Relaxed structures: VSn

Films of VSn were cut with (10-10) or (10-11) faces. Each has the bulk's composition, and bare surfaces. The in-plane lattice was held at the bulk's, and all atoms relaxed.

VSn (P6/mmm), relaxed in LDA (SIESTA):
{"group": "P6/mmm", "cell": {"a": 5.372, "c": 4.568}, "sites": [["Sn", "1a", 0, 0, 0], ["Sn", "2d", "1/3", "2/3", 0.5], ["V", "3f", 0, 0.5, 0]]}

The (10-10) surface of VSn (P6/mmm), 12.5 Å film, relaxed in r2SCAN (our DFT code):
16
Lattice="5.4359 0 0 0 4.6217 0 0 0 23.9037" pbc="T T F"
Sn 2.718 2.311 6.453
V 1.555 0 7.303
V 3.881 0 7.303
Sn 0 2.311 7.944
V 0 0 9.499
Sn 2.718 0 9.663
Sn 0 2.311 11.135
V 1.359 0 11.952
V 4.077 0 11.952
Sn 2.718 2.311 12.769
Sn 0 0 14.241
V 2.718 0 14.405
Sn 2.718 2.311 15.96
V 1.163 0 16.601
V 4.273 0 16.601
Sn 0 2.311 17.451

The (10-10) surface of VSn (P6/mmm), 12.5 Å film, relaxed in PBEsol (our DFT code):
16
Lattice="5.3961 0 0 0 4.5828 0 0 0 23.9037" pbc="T T F"
Sn 2.698 2.291 6.519
V 1.508 0 7.336
V 3.889 0 7.336
Sn 0 2.291 7.974
V 0 0 9.513
Sn 2.698 0 9.671
Sn 0 2.291 11.139
V 1.349 0 11.952
V 4.047 0 11.952
Sn 2.698 2.291 12.765
Sn 0 0 14.232
V 2.698 0 14.391
Sn 2.698 2.291 15.93
V 1.19 0 16.568
V 4.206 0 16.568
Sn 0 2.291 17.385

The (10-10) surface of VSn (P6/mmm), 12.5 Å film, relaxed in LDA (SIESTA):
16
Lattice="5.3717 0 0 0 4.5678 0 0 0 23.9037" pbc="T T F"
Sn 2.686 2.284 6.53
V 1.491 0 7.358
V 3.881 0 7.358
Sn 0 2.284 7.985
V 0 0 9.513
Sn 2.686 0 9.681
Sn 0 2.284 11.14
V 1.343 0 11.952
V 4.029 0 11.952
Sn 2.686 2.284 12.763
Sn 0 0 14.222
V 2.686 0 14.39
Sn 2.686 2.284 15.919
V 1.195 0 16.546
V 4.177 0 16.546
Sn 0 2.284 17.374

The (10-11) surface of VSn (P6/mmm), 7.6 Å film, relaxed in r2SCAN (our DFT code):
14
Lattice="7.135 0.0013 0 -2.0717 5.0257 0 0 0 19.5438" pbc="T T F"
Sn 2.752 1.135 6.256
V 1.66 3.624 6.662
Sn 4.268 4.699 7.051
V 0.911 1.861 8.092
V -0.114 4.347 8.092
Sn 2.39 3.925 9.284
Sn 5.98 2.465 9.772
V 4.944 4.978 9.772
Sn 2.435 1.004 10.26
V 4.939 0.582 11.452
V 3.914 3.067 11.452
Sn 0.557 0.23 12.493
V 3.165 1.305 12.882
Sn 2.073 3.794 13.287

The (10-11) surface of VSn (P6/mmm), 7.6 Å film, relaxed in PBEsol (our DFT code):
14
Lattice="7.0795 0 0 -2.0565 4.9888 0 0 0 19.5438" pbc="T T F"
Sn 2.812 1.159 6.328
V 1.63 3.59 6.701
Sn 4.226 4.66 7.053
V 0.899 1.834 8.106
V -0.126 4.321 8.106
Sn 2.369 3.895 9.288
Sn 5.933 2.446 9.772
V 4.905 4.94 9.772
Sn 2.418 0.997 10.256
V 4.913 0.57 11.438
V 3.887 3.057 11.438
Sn 0.56 0.231 12.491
V 3.157 1.301 12.843
Sn 1.974 3.732 13.216

The (10-11) surface of VSn (P6/mmm), 7.6 Å film, relaxed in LDA (SIESTA):
14
Lattice="7.0512 0.0015 0 -2.0472 4.9663 0 0 0 19.5438" pbc="T T F"
Sn 2.786 1.148 6.315
V 1.611 3.569 6.729
Sn 4.208 4.64 7.058
V 0.891 1.82 8.109
V -0.132 4.303 8.109
Sn 2.36 3.878 9.296
Sn 5.91 2.436 9.772
V 4.886 4.919 9.772
Sn 2.409 0.993 10.248
V 4.901 0.568 11.434
V 3.877 3.051 11.434
Sn 0.561 0.231 12.486
V 3.158 1.302 12.815
Sn 1.983 3.722 13.229
